Relaxed structures: Cmcm HfSi2(021) on Pm-3m SrMg(110)

5 cells of HfSi2(021) on 6 of SrMg(110), with [11-2] along [001]; the film is strained by +0.5% and −0.7% in the plane and +0.2% along its normal. The learned potential PET-MAD placed the film on the substrate, for up to three pairs of terminations. DFT then relaxed up to 6 Å on each side of the interface, with the rest of the substrate held and the rest of the film rigid, and the same atoms of each slab alone.

The interface (40 Hf, 24 Mg, 80 Si and 24 Sr atoms), relaxed in r2SCAN+rVV10:
168
Lattice="-8.3582 0 0 -4.1791 -17.7303 0 0 0 38.4" pbc="T T F"
Sr -8.358 -14.784 7.695
Sr -4.179 -14.784 7.695
Sr -8.358 -8.874 7.695
Sr -4.179 -8.874 7.695
Sr -8.358 -2.964 7.695
Sr -4.179 -2.964 7.695
Mg -10.448 -11.829 7.9
Mg -6.269 -11.829 7.9
Mg -6.269 -5.918 7.9
Mg -2.09 -5.918 7.9
Mg -6.269 -0.008 7.9
Mg -2.09 -0.008 7.9
Mg -10.445 -14.774 10.594
Mg -6.266 -14.774 10.594
Mg -10.445 -8.864 10.594
Mg -6.266 -8.864 10.594
Mg -6.266 -2.954 10.594
Mg -2.087 -2.954 10.594
Sr -8.358 -11.821 10.701
Sr -4.179 -11.821 10.701
Sr -8.358 -5.911 10.701
Sr -4.179 -5.911 10.701
Sr -4.179 -0.001 10.701
Sr 0.001 -0.001 10.701
Mg -10.447 -11.963 13.445
Sr -8.303 -8.809 13.442
Sr -8.454 -14.894 13.496
Sr -4.257 -14.718 13.483
Mg -2.117 -6.014 13.474
Mg -5.969 -5.926 13.632
Sr -4.18 -2.895 13.569
Mg -1.831 -0.095 13.6
Sr -4.111 -9.012 13.713
Sr -8.391 -3.126 13.716
Mg -6.667 -0.054 13.791
Mg -6.496 -11.868 13.961
Sr -4.16 -0.001 16.186
Sr -9.194 -11.136 16.42
Mg -6.157 -9.855 16.47
Mg -7.158 -13.967 16.61
Sr -7.747 -6.336 16.6
Sr -3.224 -5.566 16.661
Sr -4.7 -16.615 16.813
Mg -10.027 -14.84 16.839
Mg -6.419 -2.801 16.77
Sr -4.174 -12.561 16.858
Mg -1.516 -2.267 17.253
Mg -3.391 -9.088 17.492
Si -7.997 -15.681 18.51
Si -7.041 -11.988 18.463
Si -6.39 -8.388 18.611
Si -5.615 -4.943 18.578
Si -4.786 -1.56 18.599
Si -11.635 -14.823 18.998
Si -9.966 -7.654 19.005
Si -9.189 -4.285 19.009
Si -10.758 -11.214 19.076
Si -8.284 -0.764 19.087
Hf -5.9 -14.243 19.718
Hf -2.572 -0.132 19.74
Hf -9.256 -13.447 19.803
Hf -5.04 -10.621 19.772
Hf -4.242 -7.112 19.82
Hf -3.415 -3.624 19.813
Hf -10.133 -17.034 19.862
Hf -8.43 -9.869 19.889
Hf -7.655 -6.357 20.005
Hf -6.825 -2.873 19.974
Si -4.44 -16.449 20.48
Si -3.58 -12.865 20.492
Si -2.732 -9.285 20.554
Si -1.963 -5.791 20.588
Si -1.116 -2.301 20.56
Si -7.8 -15.684 20.886
Si -6.963 -12.108 20.865
Si -6.139 -8.556 20.949
Si -5.348 -5.026 20.944
Si -4.497 -1.503 20.932
Si -9.925 -15.187 21.823
Si -9.084 -11.65 21.831
Si -8.273 -8.112 21.892
Si -7.46 -4.551 21.911
Si -6.612 -1.008 21.87
Si -4.855 -14.469 22.216
Si -1.532 -0.285 22.249
Si -4.017 -10.917 22.255
Si -3.195 -7.37 22.291
Si -2.365 -3.833 22.286
Hf -8.348 -17.418 22.903
Hf -7.498 -13.875 22.885
Hf -6.668 -10.334 22.906
Hf -5.838 -6.785 22.938
Hf -5.002 -3.235 22.926
Hf -11.784 -16.637 23.172
Hf -10.938 -13.1 23.17
Hf -10.108 -9.561 23.2
Hf -9.285 -6.013 23.221
Hf -8.453 -2.458 23.211
Si -6.059 -16.052 23.829
Si -5.216 -12.517 23.828
Si -4.389 -8.973 23.854
Si -3.561 -5.416 23.864
Si -2.725 -1.864 23.851
Si -9.368 -15.32 24.216
Si -8.532 -11.774 24.216
Si -7.696 -8.228 24.216
Si -6.86 -4.682 24.216
Si -6.025 -1.136 24.216
Si -11.518 -14.846 25.153
Si -10.682 -11.3 25.153
Si -9.846 -7.754 25.153
Si -9.01 -4.208 25.153
Si -8.174 -0.662 25.153
Si -7.284 -17.646 25.499
Si -6.448 -14.1 25.499
Si -5.612 -10.554 25.499
Si -4.776 -7.008 25.499
Si -3.941 -3.462 25.499
Hf -9.922 -17.064 26.16
Hf -9.086 -13.518 26.16
Hf -8.25 -9.972 26.16
Hf -7.414 -6.426 26.16
Hf -6.579 -2.88 26.16
Hf -5.034 -16.289 26.433
Hf -4.198 -12.743 26.433
Hf -3.362 -9.197 26.433
Hf -2.526 -5.651 26.433
Hf -1.691 -2.105 26.433
Si -7.655 -15.701 27.081
Si -6.819 -12.155 27.081
Si -5.983 -8.608 27.081
Si -5.147 -5.062 27.081
Si -4.312 -1.516 27.081
Si -10.914 -14.972 27.502
Si -10.078 -11.426 27.502
Si -9.243 -7.88 27.502
Si -8.407 -4.334 27.502
Si -7.571 -0.788 27.502
Si -4.71 -14.498 28.423
Si -3.874 -10.952 28.423
Si -3.038 -7.406 28.423
Si -2.202 -3.86 28.423
Si -1.367 -0.313 28.423
Si -8.939 -17.278 28.81
Si -8.104 -13.732 28.81
Si -7.268 -10.185 28.81
Si -6.432 -6.64 28.81
Si -5.596 -3.093 28.81
Hf -11.603 -16.689 29.467
Hf -10.767 -13.143 29.467
Hf -9.931 -9.597 29.467
Hf -9.095 -6.051 29.467
Hf -8.259 -2.505 29.467
Hf -6.645 -15.927 29.637
Hf -5.81 -12.381 29.637
Hf -4.974 -8.835 29.637
Hf -4.138 -5.288 29.637
Hf -3.302 -1.742 29.637
Si -9.207 -15.348 30.311
Si -8.371 -11.802 30.311
Si -7.535 -8.256 30.311
Si -6.7 -4.71 30.311
Si -5.864 -1.164 30.311
Si -4.531 -14.536 30.747
Si -3.695 -10.99 30.747
Si -2.859 -7.444 30.747
Si -2.023 -3.898 30.747
Si -1.187 -0.352 30.747

The strained slab of Cmcm HfSi2(021) alone (40 Hf and 80 Si atoms), relaxed in r2SCAN+rVV10:
120
Lattice="-8.3582 0 0 -4.1791 -17.7303 0 0 0 25.6" pbc="T T F"
Si -8.025 -15.623 6.739
Si -7.189 -12.077 6.739
Si -6.353 -8.531 6.739
Si -5.517 -4.985 6.739
Si -4.681 -1.439 6.739
Si -11.704 -14.828 7.127
Si -10.868 -11.282 7.127
Si -10.032 -7.736 7.127
Si -9.196 -4.189 7.127
Si -8.36 -0.644 7.127
Hf -5.9 -14.248 7.843
Hf -5.064 -10.702 7.843
Hf -4.228 -7.156 7.843
Hf -3.392 -3.61 7.843
Hf -2.557 -0.064 7.843
Hf -10.111 -17.006 8.009
Hf -9.275 -13.46 8.009
Hf -8.439 -9.914 8.009
Hf -7.603 -6.368 8.009
Hf -6.767 -2.822 8.009
Si -4.419 -16.433 8.648
Si -3.583 -12.887 8.648
Si -2.747 -9.341 8.648
Si -1.911 -5.795 8.648
Si -1.075 -2.249 8.648
Si -7.849 -15.662 9.056
Si -7.013 -12.116 9.056
Si -6.178 -8.57 9.056
Si -5.342 -5.024 9.056
Si -4.506 -1.478 9.056
Si -9.987 -15.184 9.967
Si -9.151 -11.638 9.967
Si -8.315 -8.092 9.967
Si -7.479 -4.546 9.967
Si -6.643 -1 9.967
Si -4.858 -14.471 10.372
Si -4.022 -10.925 10.372
Si -3.186 -7.379 10.372
Si -2.35 -3.832 10.372
Si -1.514 -0.286 10.372
Hf -8.33 -17.424 11.034
Hf -7.494 -13.878 11.034
Hf -6.658 -10.332 11.034
Hf -5.822 -6.786 11.034
Hf -4.987 -3.24 11.034
Hf -11.793 -16.645 11.329
Hf -10.957 -13.099 11.329
Hf -10.122 -9.553 11.329
Hf -9.286 -6.007 11.329
Hf -8.45 -2.461 11.329
Si -6.054 -16.057 11.96
Si -5.218 -12.511 11.96
Si -4.383 -8.965 11.96
Si -3.547 -5.419 11.96
Si -2.711 -1.873 11.96
Si -9.363 -15.321 12.335
Si -8.527 -11.775 12.335
Si -7.691 -8.229 12.335
Si -6.855 -4.683 12.335
Si -6.02 -1.137 12.335
Si -11.513 -14.847 13.272
Si -10.677 -11.301 13.272
Si -9.841 -7.755 13.272
Si -9.005 -4.208 13.272
Si -8.169 -0.662 13.272
Si -7.279 -17.647 13.618
Si -6.443 -14.101 13.618
Si -5.607 -10.555 13.618
Si -4.771 -7.009 13.618
Si -3.936 -3.463 13.618
Hf -9.917 -17.065 14.279
Hf -9.081 -13.519 14.279
Hf -8.245 -9.973 14.279
Hf -7.409 -6.426 14.279
Hf -6.574 -2.88 14.279
Hf -5.029 -16.29 14.552
Hf -4.193 -12.743 14.552
Hf -3.357 -9.197 14.552
Hf -2.522 -5.651 14.552
Hf -1.686 -2.105 14.552
Si -7.65 -15.701 15.2
Si -6.814 -12.155 15.2
Si -5.978 -8.609 15.2
Si -5.142 -5.063 15.2
Si -4.307 -1.517 15.2
Si -10.909 -14.973 15.621
Si -10.074 -11.427 15.621
Si -9.238 -7.881 15.621
Si -8.402 -4.335 15.621
Si -7.566 -0.789 15.621
Si -4.705 -14.498 16.542
Si -3.869 -10.952 16.542
Si -3.033 -7.406 16.542
Si -2.197 -3.86 16.542
Si -1.362 -0.314 16.542
Si -8.934 -17.278 16.928
Si -8.099 -13.732 16.928
Si -7.263 -10.186 16.928
Si -6.427 -6.64 16.928
Si -5.591 -3.094 16.928
Hf -11.598 -16.69 17.585
Hf -10.762 -13.144 17.585
Hf -9.926 -9.598 17.585
Hf -9.09 -6.051 17.585
Hf -8.255 -2.506 17.585
Hf -6.641 -15.927 17.755
Hf -5.805 -12.381 17.755
Hf -4.969 -8.835 17.755
Hf -4.133 -5.289 17.755
Hf -3.297 -1.743 17.755
Si -9.202 -15.349 18.429
Si -8.366 -11.803 18.429
Si -7.531 -8.257 18.429
Si -6.695 -4.711 18.429
Si -5.859 -1.165 18.429
Si -4.526 -14.537 18.866
Si -3.69 -10.991 18.866
Si -2.854 -7.445 18.866
Si -2.018 -3.899 18.866
Si -1.183 -0.353 18.866
